Relaxed structures: In0.9375Ga0.0625As0.9375Sb0.0625/In0.5Al0.5As on InAs(001)

Each layer is strained to the substrate's lattice, and an alloy is one quasirandom cell.

A superlattice of the two layers (Al12As47GaIn35Sb), relaxed in r2SCAN:
96
Lattice="8.6069 0 0 0 8.6069 0 0 0 35.1714" pbc="T T T"
In 4.32 4.331 0.8
In 8.588 4.329 0.765
In 4.32 8.583 0.775
In 8.587 8.582 0.818
As 2.146 4.33 2.275
As 6.46 4.312 2.315
As 2.175 8.583 2.31
As 6.43 8.599 2.35
In 2.186 2.173 3.791
In 6.422 2.171 3.836
In 2.174 6.437 3.852
In 6.433 6.436 3.863
As 0.012 2.152 5.269
As 0.003 6.457 5.338
As 4.293 2.251 5.406
As 4.3 6.357 5.429
In 0.004 0.031 6.806
In 4.3 0.005 6.847
In 0.004 4.274 6.807
Ga 4.301 4.299 6.84
As 6.372 4.279 8.246
As 2.133 0.024 8.339
As 6.474 0.024 8.333
As 2.236 4.28 8.251
In 2.086 6.433 9.775
In 6.521 6.433 9.775
In 2.169 2.174 9.862
In 6.439 2.173 9.861
As 4.303 2.143 11.41
As 0.001 2.171 11.374
As 0.002 6.436 11.379
Sb 4.302 6.466 11.424
In 0.004 0.007 12.905
In 0.004 4.296 12.935
In 4.299 0.097 13.049
In 4.299 4.208 13.01
As 2.114 0.032 14.518
As 6.493 0.023 14.502
As 2.14 4.27 14.498
As 6.467 4.28 14.481
In 6.467 2.164 16.04
In 2.168 6.443 15.989
In 6.44 6.443 15.985
In 2.142 2.164 16.08
As 8.606 6.358 17.489
As 4.325 2.143 17.603
As 8.588 2.243 17.586
As 4.305 6.463 17.553
Al 4.319 4.322 18.863
Al 8.588 4.331 18.893
Al 4.32 8.587 18.891
In 8.584 8.573 18.943
As 2.16 4.31 20.133
As 6.443 4.403 20.214
As 6.324 8.511 20.347
As 2.275 8.605 20.267
In 2.198 2.196 21.719
In 6.414 2.193 21.716
In 2.198 6.415 21.723
Al 6.413 6.417 21.689
As 8.491 6.452 23.045
As 0.001 2.148 23.17
As 4.427 6.338 23.18
As 4.307 2.258 23.301
Al 4.339 4.335 24.64
In 8.564 4.338 24.628
In 4.343 8.566 24.645
In 8.563 8.564 24.632
As 2.257 4.419 25.986
As 6.341 4.304 26.109
As 2.147 8.499 26.107
As 6.456 0.001 26.23
Al 2.187 6.42 27.437
In 2.192 2.192 27.451
Al 6.422 2.189 27.466
Al 6.422 6.42 27.452
As 0.001 6.331 28.679
As 8.5 2.269 28.802
As 4.305 6.449 28.809
As 4.419 2.155 28.927
In 8.568 8.565 30.123
Al 4.336 4.337 30.178
Al 8.572 4.341 30.155
Al 4.338 8.571 30.172
As 2.145 4.307 31.403
As 2.241 0 31.471
As 6.46 4.423 31.53
As 6.363 8.492 31.6
In 2.162 2.17 32.961
In 6.446 2.169 32.97
In 2.167 6.441 32.966
Al 6.443 6.443 32.997
As 4.401 6.442 34.4
As 8.513 6.469 34.383
As 0.003 2.139 34.473
As 4.301 2.166 34.486
